Relaxed structures from a DFT study of tBuNH2 adsorbed on TiN(111), with a full layer of NH in the places of the next N

They can include metastable forms and reference structures, such as a clean host or a free molecule. Learned potentials proposed many of the starting structures, and made any amorphous part.

A slab (C4H23N49O12Ti48), relaxed in r2SCAN+rVV10 with the first 48 atoms held:
136
Lattice="10.3475 0 0 -5.1737 8.9612 0 0 0 31" pbc="T T F"
O 1.725 0 5
O 6.898 0 5
O -0.862 1.494 5
O 4.311 1.494 5
O 1.725 2.987 5
O 6.898 2.987 5
O -0.862 4.481 5
O 4.311 4.481 5
O -3.449 5.974 5
O 1.725 5.974 5
O -0.862 7.468 5
O 4.311 7.468 5
Ti 3.449 0 5.95
Ti 8.623 0 5.95
Ti 0.862 1.494 5.95
Ti 6.036 1.494 5.95
Ti -1.725 2.987 5.95
Ti 3.449 2.987 5.95
Ti 0.862 4.481 5.95
Ti 6.036 4.481 5.95
Ti -1.725 5.974 5.95
Ti 3.449 5.974 5.95
Ti -4.311 7.468 5.95
Ti 0.862 7.468 5.95
N 0 0 7.17
N 5.174 0 7.17
N 2.587 1.494 7.17
N 7.761 1.494 7.17
N 0 2.987 7.17
N 5.174 2.987 7.17
N -2.587 4.481 7.17
N 2.587 4.481 7.17
N 0 5.974 7.17
N 5.174 5.974 7.17
N -2.587 7.468 7.17
N 2.587 7.468 7.17
Ti 1.725 0 8.389
Ti 6.898 0 8.389
Ti -0.862 1.494 8.389
Ti 4.311 1.494 8.389
Ti 1.725 2.987 8.389
Ti 6.898 2.987 8.389
Ti -0.862 4.481 8.389
Ti 4.311 4.481 8.389
Ti -3.449 5.974 8.389
Ti 1.725 5.974 8.389
Ti -0.862 7.468 8.389
Ti 4.311 7.468 8.389
N 3.449 -0.001 9.612
N 8.624 0 9.61
N 0.862 1.494 9.61
N 6.037 1.494 9.609
N -1.724 2.988 9.611
N 3.449 2.988 9.609
N 0.862 4.481 9.611
N 6.037 4.482 9.611
N -1.724 5.975 9.612
N 3.449 5.975 9.61
N -4.311 7.468 9.611
N 0.862 7.467 9.612
Ti 0.001 0.003 10.834
Ti 5.176 0.003 10.835
Ti 2.586 1.498 10.832
Ti 7.76 1.492 10.831
Ti 0 2.987 10.835
Ti 5.172 2.984 10.829
Ti -2.585 4.484 10.84
Ti 2.589 4.482 10.832
Ti 0 5.976 10.841
Ti 5.175 5.976 10.837
Ti -2.586 7.467 10.841
Ti 2.59 7.467 10.834
N 1.723 0.001 12.049
N -0.861 1.493 12.049
N 4.313 1.496 12.049
N 6.898 2.985 12.045
N 4.31 4.48 12.047
N 6.899 0.001 12.051
N 1.726 2.987 12.051
N -0.863 4.484 12.057
N -3.445 5.976 12.06
N 1.726 5.974 12.05
N -0.863 7.464 12.057
N 4.312 7.468 12.053
Ti 3.458 0.008 13.269
Ti 8.624 0.004 13.282
Ti 0.872 1.491 13.286
Ti 6.043 1.506 13.285
Ti -1.714 2.987 13.275
Ti 3.455 2.992 13.283
Ti 0.865 4.479 13.281
Ti 6.034 4.487 13.27
Ti -1.725 5.974 13.322
Ti 3.443 5.98 13.285
Ti 0.862 7.478 13.283
Ti 6.031 7.466 13.291
N 0.003 0.001 14.36
N 5.175 0.005 14.353
N 2.59 1.491 14.355
N 7.763 1.499 14.357
N 0.003 2.984 14.354
N 5.177 2.992 14.356
N 2.587 4.482 14.358
N 7.756 4.472 14.354
N 0.005 5.976 14.359
N 5.168 5.972 14.354
N -2.588 7.476 14.357
N 2.584 7.47 14.357
H 7.671 4.298 15.35
H 5.178 0.027 15.367
H 10.329 0 15.374
H 2.599 1.496 15.37
H 7.758 1.487 15.372
H 0.001 2.956 15.368
H 5.181 3.01 15.371
H 2.589 4.465 15.372
H 5.133 5.893 15.366
H 0.089 5.967 15.369
H 2.583 7.463 15.371
H -2.591 7.634 15.358
H -3.131 5.987 16.284
H -1.027 4.706 16.669
H -0.988 7.246 16.749
N -3.352 5.904 17.275
H 6.416 6.707 17.504
C -1.298 4.704 17.729
C -1.284 7.205 17.801
H -1.878 3.8 17.93
H -1.864 8.105 18.026
C -2.117 5.945 18.078
H -0.378 4.668 18.316
H -0.376 7.229 18.41
C -2.524 5.907 19.547
H 7.231 5.015 19.752
H -3.126 6.784 19.804
H -1.645 5.904 20.194

A slab (C4H23N49O12Ti48), relaxed in r2SCAN+rVV10 with the first 48 atoms held:
136
Lattice="10.3475 0 0 -5.1737 8.9612 0 0 0 31" pbc="T T F"
O 1.725 0 5
O 6.898 0 5
O -0.862 1.494 5
O 4.311 1.494 5
O 1.725 2.987 5
O 6.898 2.987 5
O -0.862 4.481 5
O 4.311 4.481 5
O -3.449 5.974 5
O 1.725 5.974 5
O -0.862 7.468 5
O 4.311 7.468 5
Ti 3.449 0 5.95
Ti 8.623 0 5.95
Ti 0.862 1.494 5.95
Ti 6.036 1.494 5.95
Ti -1.725 2.987 5.95
Ti 3.449 2.987 5.95
Ti 0.862 4.481 5.95
Ti 6.036 4.481 5.95
Ti -1.725 5.974 5.95
Ti 3.449 5.974 5.95
Ti -4.311 7.468 5.95
Ti 0.862 7.468 5.95
N 0 0 7.17
N 5.174 0 7.17
N 2.587 1.494 7.17
N 7.761 1.494 7.17
N 0 2.987 7.17
N 5.174 2.987 7.17
N -2.587 4.481 7.17
N 2.587 4.481 7.17
N 0 5.974 7.17
N 5.174 5.974 7.17
N -2.587 7.468 7.17
N 2.587 7.468 7.17
Ti 1.725 0 8.389
Ti 6.898 0 8.389
Ti -0.862 1.494 8.389
Ti 4.311 1.494 8.389
Ti 1.725 2.987 8.389
Ti 6.898 2.987 8.389
Ti -0.862 4.481 8.389
Ti 4.311 4.481 8.389
Ti -3.449 5.974 8.389
Ti 1.725 5.974 8.389
Ti -0.862 7.468 8.389
Ti 4.311 7.468 8.389
N 3.449 0.001 9.612
N 8.623 0.001 9.61
N 0.863 1.494 9.611
N 6.036 1.494 9.611
N -1.725 2.987 9.61
N 3.45 2.987 9.611
N 0.863 4.481 9.61
N 6.036 4.481 9.611
N -1.724 5.975 9.61
N 3.449 5.974 9.61
N -4.311 7.469 9.61
N 0.862 7.469 9.611
Ti 0 0.001 10.833
Ti 5.173 0.003 10.839
Ti 2.588 1.495 10.839
Ti 7.764 1.496 10.835
Ti 0 2.989 10.834
Ti 5.174 2.987 10.839
Ti -2.584 4.482 10.833
Ti 2.586 4.484 10.834
Ti 0.001 5.975 10.832
Ti 5.173 5.977 10.833
Ti -2.588 7.467 10.835
Ti 2.588 7.468 10.832
N 6.899 0.001 12.05
N 4.309 4.483 12.05
N -3.448 5.976 12.049
N 1.726 0 12.052
N -0.863 1.494 12.051
N 4.312 1.494 12.06
N 1.724 2.989 12.051
N 6.9 2.986 12.051
N -0.862 4.481 12.051
N 1.725 5.974 12.05
N -0.863 7.468 12.05
N 4.312 7.468 12.051
Ti 3.454 0.006 13.296
Ti 8.622 0 13.281
Ti 0.856 1.496 13.276
Ti 6.036 1.494 13.296
Ti 3.449 2.99 13.289
Ti 8.62 2.99 13.289
Ti 0.863 4.48 13.283
Ti 6.044 4.493 13.268
Ti -1.719 5.98 13.282
Ti 3.455 5.974 13.288
Ti -4.307 7.474 13.285
Ti 0.867 7.466 13.277
N 5.175 2.991 14.347
N -0.001 0.001 14.355
N 2.582 1.495 14.357
N 7.76 1.492 14.359
N 0 2.986 14.357
N -2.589 4.482 14.355
N 2.588 4.479 14.36
N 0.001 5.974 14.354
N 5.177 5.972 14.357
N -2.585 7.468 14.359
N 2.587 7.467 14.355
N 0.005 8.953 14.354
H 5.219 3.134 15.348
H 2.487 1.511 15.366
H 7.76 1.454 15.372
H -0.016 2.981 15.371
H -2.577 4.501 15.37
H 2.553 4.482 15.374
H -0.001 5.979 15.369
H 5.18 5.983 15.371
H -2.577 7.455 15.374
H 2.568 7.462 15.37
H 0.042 8.886 15.367
H 5.155 8.952 15.37
H 4.464 1.549 16.285
H 6.584 2.851 16.798
H 4.266 3.971 16.959
N 4.487 1.22 17.248
H 3.53 0.979 17.49
C 6.447 2.521 17.832
H 7.012 1.596 17.966
C 4.182 3.589 17.981
C 4.97 2.282 18.146
H 3.121 3.423 18.189
H 6.864 3.287 18.488
H 4.544 4.365 18.661
C 4.824 1.772 19.577
H 5.373 0.838 19.703
H 3.773 1.586 19.814
H 5.204 2.503 20.292

A slab (C4H23N49O12Ti48), relaxed in r2SCAN+rVV10 with the first 48 atoms held:
136
Lattice="10.3475 0 0 -5.1737 8.9612 0 0 0 31" pbc="T T F"
O 1.725 0 5
O 6.898 0 5
O -0.862 1.494 5
O 4.311 1.494 5
O 1.725 2.987 5
O 6.898 2.987 5
O -0.862 4.481 5
O 4.311 4.481 5
O -3.449 5.974 5
O 1.725 5.974 5
O -0.862 7.468 5
O 4.311 7.468 5
Ti 3.449 0 5.95
Ti 8.623 0 5.95
Ti 0.862 1.494 5.95
Ti 6.036 1.494 5.95
Ti -1.725 2.987 5.95
Ti 3.449 2.987 5.95
Ti 0.862 4.481 5.95
Ti 6.036 4.481 5.95
Ti -1.725 5.974 5.95
Ti 3.449 5.974 5.95
Ti -4.311 7.468 5.95
Ti 0.862 7.468 5.95
N 0 0 7.17
N 5.174 0 7.17
N 2.587 1.494 7.17
N 7.761 1.494 7.17
N 0 2.987 7.17
N 5.174 2.987 7.17
N -2.587 4.481 7.17
N 2.587 4.481 7.17
N 0 5.974 7.17
N 5.174 5.974 7.17
N -2.587 7.468 7.17
N 2.587 7.468 7.17
Ti 1.725 0 8.389
Ti 6.898 0 8.389
Ti -0.862 1.494 8.389
Ti 4.311 1.494 8.389
Ti 1.725 2.987 8.389
Ti 6.898 2.987 8.389
Ti -0.862 4.481 8.389
Ti 4.311 4.481 8.389
Ti -3.449 5.974 8.389
Ti 1.725 5.974 8.389
Ti -0.862 7.468 8.389
Ti 4.311 7.468 8.389
N 3.449 0.001 9.612
N 8.623 0 9.611
N 0.863 1.493 9.612
N 6.036 1.494 9.61
N -1.724 2.987 9.609
N 3.449 2.987 9.611
N 0.863 4.481 9.61
N 6.036 4.481 9.61
N -1.725 5.975 9.61
N 3.45 5.975 9.611
N -4.311 7.468 9.612
N 0.862 7.468 9.61
Ti 0.002 -0.001 10.841
Ti 5.177 0.001 10.834
Ti 2.587 1.493 10.841
Ti 7.76 1.497 10.832
Ti -0.002 2.991 10.833
Ti 5.174 2.988 10.833
Ti -2.586 4.48 10.83
Ti 2.587 4.481 10.835
Ti 0.001 5.976 10.831
Ti 5.173 5.975 10.836
Ti -2.587 7.47 10.838
Ti 2.586 7.468 10.835
N 6.896 0.001 12.049
N -0.863 1.497 12.049
N 6.899 2.987 12.05
N -0.862 4.48 12.048
N -3.451 5.976 12.049
N -0.861 7.469 12.049
N 4.312 1.493 12.052
N 1.724 2.989 12.051
N 4.312 4.482 12.051
N 1.725 5.975 12.052
N 4.313 7.466 12.055
N -3.449 8.96 12.061
Ti 3.447 0.003 13.294
Ti 8.615 0.004 13.272
Ti 0.867 1.501 13.287
Ti 6.033 1.496 13.284
Ti -1.723 2.987 13.286
Ti 3.457 2.998 13.28
Ti 0.868 4.483 13.283
Ti 6.043 4.485 13.278
Ti -1.72 5.969 13.268
Ti 3.455 5.983 13.291
Ti -4.309 7.476 13.303
Ti 0.858 7.468 13.285
N 10.34 0.006 14.352
N 2.59 1.502 14.353
N 7.761 1.492 14.356
N 0 2.987 14.36
N 5.175 2.99 14.354
N -2.585 4.482 14.353
N 2.589 4.482 14.357
N -0.003 5.974 14.354
N 5.177 5.974 14.362
N -2.584 7.462 14.356
N 2.584 7.471 14.355
N -0.002 8.96 14.36
H 10.21 0.078 15.354
H 2.614 1.547 15.365
H 7.744 1.492 15.37
H -0.023 3.005 15.374
H 5.179 2.989 15.369
H 2.583 4.472 15.371
H 7.745 4.494 15.368
H 5.209 5.904 15.374
H -0.016 5.956 15.369
H -2.484 7.325 15.356
H 2.569 7.465 15.369
H 0.013 8.949 15.375
H -4.182 7.753 16.338
H -2.037 8.935 16.745
H 0.965 1.284 16.788
N -4.249 7.531 17.329
H 5.106 7.445 17.533
C 0.835 1.014 17.84
C -2.185 8.701 17.804
H -0.238 0.968 18.049
H -1.701 7.745 18.013
C -3.675 8.623 18.134
H 3.477 0.518 18.394
H 1.263 1.814 18.451
C -3.868 8.261 19.603
H -3.398 7.3 19.82
H 5.416 8.182 19.844
H 1.742 0.061 20.253

A slab (C4H23N49O12Ti48), relaxed in r2SCAN+rVV10 with the first 48 atoms held:
136
Lattice="10.3475 0 0 -5.1737 8.9612 0 0 0 31" pbc="T T F"
O 1.725 0 5
O 6.898 0 5
O -0.862 1.494 5
O 4.311 1.494 5
O 1.725 2.987 5
O 6.898 2.987 5
O -0.862 4.481 5
O 4.311 4.481 5
O -3.449 5.974 5
O 1.725 5.974 5
O -0.862 7.468 5
O 4.311 7.468 5
Ti 3.449 0 5.95
Ti 8.623 0 5.95
Ti 0.862 1.494 5.95
Ti 6.036 1.494 5.95
Ti -1.725 2.987 5.95
Ti 3.449 2.987 5.95
Ti 0.862 4.481 5.95
Ti 6.036 4.481 5.95
Ti -1.725 5.974 5.95
Ti 3.449 5.974 5.95
Ti -4.311 7.468 5.95
Ti 0.862 7.468 5.95
N 0 0 7.17
N 5.174 0 7.17
N 2.587 1.494 7.17
N 7.761 1.494 7.17
N 0 2.987 7.17
N 5.174 2.987 7.17
N -2.587 4.481 7.17
N 2.587 4.481 7.17
N 0 5.974 7.17
N 5.174 5.974 7.17
N -2.587 7.468 7.17
N 2.587 7.468 7.17
Ti 1.725 0 8.389
Ti 6.898 0 8.389
Ti -0.862 1.494 8.389
Ti 4.311 1.494 8.389
Ti 1.725 2.987 8.389
Ti 6.898 2.987 8.389
Ti -0.862 4.481 8.389
Ti 4.311 4.481 8.389
Ti -3.449 5.974 8.389
Ti 1.725 5.974 8.389
Ti -0.862 7.468 8.389
Ti 4.311 7.468 8.389
N 3.448 0.001 9.61
N 8.624 0 9.611
N 0.862 1.493 9.612
N 6.037 1.495 9.61
N -1.724 2.987 9.61
N 3.449 2.988 9.611
N 0.863 4.48 9.61
N 6.036 4.482 9.612
N -1.725 5.974 9.61
N 3.45 5.974 9.612
N -4.312 7.468 9.612
N 0.862 7.468 9.608
Ti 0.001 0 10.84
Ti 5.178 0.002 10.829
Ti 2.588 1.494 10.837
Ti 7.761 1.495 10.835
Ti -0.001 2.989 10.835
Ti 5.173 2.988 10.835
Ti -2.586 4.481 10.835
Ti 2.587 4.48 10.835
Ti 0.005 5.974 10.829
Ti 5.175 5.976 10.841
Ti -2.59 7.469 10.836
Ti 2.582 7.469 10.832
N 4.313 1.495 12.049
N -0.861 4.48 12.049
N -0.859 7.468 12.039
N 6.897 0.001 12.05
N -0.862 1.495 12.052
N 1.724 2.988 12.053
N 6.898 2.987 12.053
N 4.312 4.48 12.052
N 1.723 5.974 12.051
N 6.896 5.977 12.057
N 4.316 7.468 12.054
N -3.452 8.959 12.058
Ti 3.45 0.009 13.27
Ti 8.623 0 13.276
Ti 0.867 1.499 13.288
Ti 6.034 1.494 13.288
Ti -1.723 2.983 13.285
Ti 3.451 2.999 13.285
Ti 0.86 4.487 13.288
Ti 6.04 4.484 13.289
Ti -1.723 5.972 13.269
Ti 3.449 5.982 13.276
Ti -4.293 7.472 13.322
Ti 0.86 7.471 13.28
N 10.344 0.002 14.36
N 2.591 1.498 14.352
N 7.761 1.492 14.356
N -0.001 2.987 14.36
N 5.173 2.988 14.359
N -2.583 4.478 14.352
N 2.588 4.484 14.356
N -0.005 5.979 14.355
N 5.17 5.973 14.36
N -2.574 7.469 14.353
N 2.587 7.469 14.353
N -0.005 8.958 14.355
H -2.325 7.456 15.341
H 10.273 0.011 15.371
H 2.609 1.49 15.366
H 7.748 1.477 15.371
H -0.006 2.98 15.374
H 5.17 2.977 15.374
H -2.567 4.471 15.367
H 2.574 4.481 15.371
H 5.098 5.946 15.37
H -0.063 6.02 15.367
H 2.566 7.458 15.367
H -0.059 8.899 15.367
H -3.568 6.206 16.611
H -3.546 8.729 16.603
N -1.416 7.451 17.479
C -3.481 6.218 17.7
C -3.457 8.722 17.692
H -0.888 6.634 17.774
H -0.874 8.26 17.767
H 2.263 0.659 17.998
H -2.952 5.312 18.012
H 5.866 6.188 18.136
H -4.457 8.774 18.129
C -2.727 7.465 18.156
C -2.59 7.469 19.681
H -2.052 6.58 20.021
H -2.037 8.35 20.016
H -3.567 7.478 20.169

A slab (C4H23N49O12Ti48), relaxed in rev-vdW-DF2 with the first 48 atoms held:
136
Lattice="10.362 0 0 -5.181 8.9737 0 0 0 31.0434" pbc="T T F"
O 1.727 0 5.007
O 6.908 0 5.007
O -0.863 1.496 5.007
O 4.317 1.496 5.007
O 1.727 2.991 5.007
O 6.908 2.991 5.007
O -0.863 4.487 5.007
O 4.317 4.487 5.007
O -3.454 5.982 5.007
O 1.727 5.982 5.007
O -0.863 7.479 5.007
O 4.317 7.479 5.007
Ti 3.454 0 5.958
Ti 8.635 0 5.958
Ti 0.863 1.496 5.958
Ti 6.045 1.496 5.958
Ti -1.727 2.991 5.958
Ti 3.454 2.991 5.958
Ti 0.863 4.487 5.958
Ti 6.045 4.487 5.958
Ti -1.727 5.982 5.958
Ti 3.454 5.982 5.958
Ti -4.317 7.479 5.958
Ti 0.863 7.479 5.958
N 0 0 7.18
N 5.181 0 7.18
N 2.591 1.496 7.18
N 7.772 1.496 7.18
N 0 2.991 7.18
N 5.181 2.991 7.18
N -2.591 4.487 7.18
N 2.591 4.487 7.18
N 0 5.982 7.18
N 5.181 5.982 7.18
N -2.591 7.479 7.18
N 2.591 7.479 7.18
Ti 1.727 0 8.401
Ti 6.908 0 8.401
Ti -0.863 1.496 8.401
Ti 4.317 1.496 8.401
Ti 1.727 2.991 8.401
Ti 6.908 2.991 8.401
Ti -0.863 4.487 8.401
Ti 4.317 4.487 8.401
Ti -3.454 5.982 8.401
Ti 1.727 5.982 8.401
Ti -0.863 7.479 8.401
Ti 4.317 7.479 8.401
N 3.454 -0.001 9.625
N 8.636 0 9.623
N 0.864 1.496 9.623
N 6.045 1.496 9.622
N -1.727 2.992 9.624
N 3.454 2.992 9.622
N 0.863 4.488 9.624
N 6.045 4.488 9.624
N -1.727 5.983 9.625
N 3.454 5.983 9.623
N -4.316 7.478 9.624
N 0.863 7.478 9.625
Ti 5.184 0.003 10.85
Ti 2.59 1.5 10.848
Ti 7.771 1.495 10.847
Ti 5.18 2.989 10.845
Ti 2.592 4.488 10.848
Ti 2.593 7.479 10.85
Ti 0.001 0.003 10.85
Ti 0.001 2.992 10.851
Ti -2.588 4.49 10.855
Ti 0 5.984 10.856
Ti 5.182 5.985 10.852
Ti -2.59 7.478 10.857
N 1.726 0.001 12.066
N 6.909 0.001 12.067
N -0.862 1.495 12.066
N 4.319 1.498 12.065
N 1.728 2.992 12.067
N 6.908 2.989 12.061
N -0.864 4.49 12.073
N 4.316 4.487 12.063
N -3.45 5.985 12.075
N 1.728 5.983 12.067
N -0.864 7.475 12.072
N 4.318 7.479 12.069
Ti 3.462 0.008 13.285
Ti 8.636 0.003 13.297
Ti 0.872 1.492 13.3
Ti 6.05 1.507 13.3
Ti -1.718 2.989 13.291
Ti 3.459 2.996 13.298
Ti 0.866 4.485 13.298
Ti 6.042 4.492 13.286
Ti -1.728 5.981 13.334
Ti 3.447 5.987 13.299
Ti 0.863 7.487 13.299
Ti 6.04 7.476 13.308
N 0.003 0 14.386
N 5.181 0.004 14.38
N 2.594 1.493 14.381
N 7.773 1.501 14.383
N 0.003 2.988 14.379
N 5.185 2.996 14.382
N 2.591 4.488 14.384
N 7.768 4.479 14.379
N 0.004 5.984 14.385
N 5.176 5.98 14.38
N -2.59 7.484 14.383
N 2.588 7.48 14.383
H 5.185 0.024 15.403
H 10.346 0.002 15.41
H 2.602 1.5 15.405
H 7.77 1.489 15.407
H 0.003 2.962 15.403
H 5.188 3.014 15.406
H 7.689 4.319 15.386
H 2.593 4.474 15.408
H 5.14 5.902 15.4
H 0.071 5.977 15.406
H 2.588 7.474 15.407
H -2.582 7.634 15.395
H -3.13 6.01 16.383
H -1.034 4.679 16.801
H -0.972 7.233 16.932
N -3.373 5.909 17.376
H 6.404 6.717 17.613
C -1.344 4.659 17.858
H -1.95 3.755 18.021
C -1.291 7.168 17.985
C -2.154 5.912 18.213
H -1.863 8.079 18.226
H -0.437 4.592 18.478
H -0.387 7.159 18.615
C -2.601 5.848 19.675
H 7.144 4.955 19.847
H -3.201 6.734 19.939
H -1.734 5.815 20.351

A slab (C4H23N49O12Ti48), relaxed in vdW-DF2 with the first 48 atoms held:
136
Lattice="10.6041 0 0 -5.3021 9.1834 0 0 0 31.7688" pbc="T T F"
O 1.768 0 5.124
O 7.069 0 5.124
O -0.883 1.531 5.124
O 4.418 1.531 5.124
O 1.768 3.061 5.124
O 7.069 3.061 5.124
O -0.883 4.592 5.124
O 4.418 4.592 5.124
O -3.535 6.122 5.124
O 1.768 6.122 5.124
O -0.883 7.653 5.124
O 4.418 7.653 5.124
Ti 3.534 0 6.098
Ti 8.837 0 6.098
Ti 0.883 1.531 6.098
Ti 6.186 1.531 6.098
Ti -1.768 3.061 6.098
Ti 3.534 3.061 6.098
Ti 0.883 4.592 6.098
Ti 6.186 4.592 6.098
Ti -1.768 6.122 6.098
Ti 3.534 6.122 6.098
Ti -4.418 7.653 6.098
Ti 0.883 7.653 6.098
N 0 0 7.348
N 5.302 0 7.348
N 2.651 1.531 7.348
N 7.953 1.531 7.348
N 0 3.061 7.348
N 5.302 3.061 7.348
N -2.651 4.592 7.348
N 2.651 4.592 7.348
N 0 6.122 7.348
N 5.302 6.122 7.348
N -2.651 7.653 7.348
N 2.651 7.653 7.348
Ti 1.768 0 8.597
Ti 7.069 0 8.597
Ti -0.883 1.531 8.597
Ti 4.418 1.531 8.597
Ti 1.768 3.061 8.597
Ti 7.069 3.061 8.597
Ti -0.883 4.592 8.597
Ti 4.418 4.592 8.597
Ti -3.535 6.122 8.597
Ti 1.768 6.122 8.597
Ti -0.883 7.653 8.597
Ti 4.418 7.653 8.597
N 3.535 -0.001 9.848
N 8.838 0 9.847
N 0.884 1.53 9.847
N 6.186 1.531 9.846
N -1.767 3.062 9.847
N 3.535 3.062 9.846
N 0.883 4.593 9.848
N 6.186 4.593 9.848
N -1.767 6.123 9.849
N 3.535 6.123 9.847
N -4.418 7.653 9.848
N 0.884 7.652 9.848
Ti 0.002 0.003 11.103
Ti 5.305 0.003 11.102
Ti 2.65 1.535 11.1
Ti 7.952 1.529 11.099
Ti 0.001 3.061 11.103
Ti 5.301 3.058 11.098
Ti -2.649 4.595 11.106
Ti 2.654 4.593 11.101
Ti 0 6.124 11.108
Ti 5.302 6.125 11.104
Ti -2.65 7.652 11.108
Ti 2.654 7.652 11.102
N 1.766 0.001 12.345
N 7.07 0.001 12.345
N -0.883 1.529 12.344
N 4.42 1.532 12.345
N 1.768 3.061 12.346
N 7.069 3.058 12.34
N 4.417 4.591 12.343
N 1.769 6.122 12.345
N -0.884 7.651 12.349
N 4.419 7.653 12.348
N -0.884 4.594 12.35
N -3.532 6.124 12.352
Ti 3.542 0.006 13.601
Ti 8.839 0.004 13.612
Ti 0.892 1.527 13.617
Ti 6.191 1.54 13.618
Ti -1.759 3.061 13.606
Ti 3.539 3.065 13.615
Ti 0.885 4.59 13.612
Ti 6.183 4.597 13.6
Ti -1.768 6.121 13.642
Ti 3.529 6.127 13.617
Ti 0.884 7.662 13.611
Ti 6.183 7.651 13.621
N 0.002 0 14.698
N 5.303 0.002 14.693
N 2.653 1.529 14.695
N 7.955 1.534 14.696
N 0.002 3.058 14.692
N 5.305 3.064 14.695
N 2.651 4.592 14.697
N 7.95 4.583 14.689
N 0.003 6.124 14.696
N 5.299 6.12 14.694
N -2.65 7.657 14.697
N 2.649 7.654 14.695
H 5.303 0.013 15.713
H 10.594 0.001 15.718
H 2.661 1.529 15.714
H 7.953 1.53 15.715
H 0.001 3.039 15.711
H 5.311 3.08 15.714
H 7.884 4.467 15.698
H 2.652 4.582 15.716
H 0.057 6.128 15.713
H 5.278 6.071 15.713
H 2.647 7.654 15.715
H -2.646 7.759 15.711
H -3.13 6.12 16.905
H -0.971 4.77 17.136
H -0.95 7.348 17.409
N -3.315 5.936 17.891
C -1.219 4.691 18.198
H 6.695 6.698 18.218
H -1.792 3.773 18.346
C -1.206 7.214 18.465
C -2.036 5.917 18.67
H -0.283 4.613 18.759
H -1.776 8.091 18.788
H -0.274 7.187 19.038
C -2.408 5.76 20.159
H 7.613 4.849 20.311
H -3.005 6.609 20.502
H -1.51 5.708 20.78
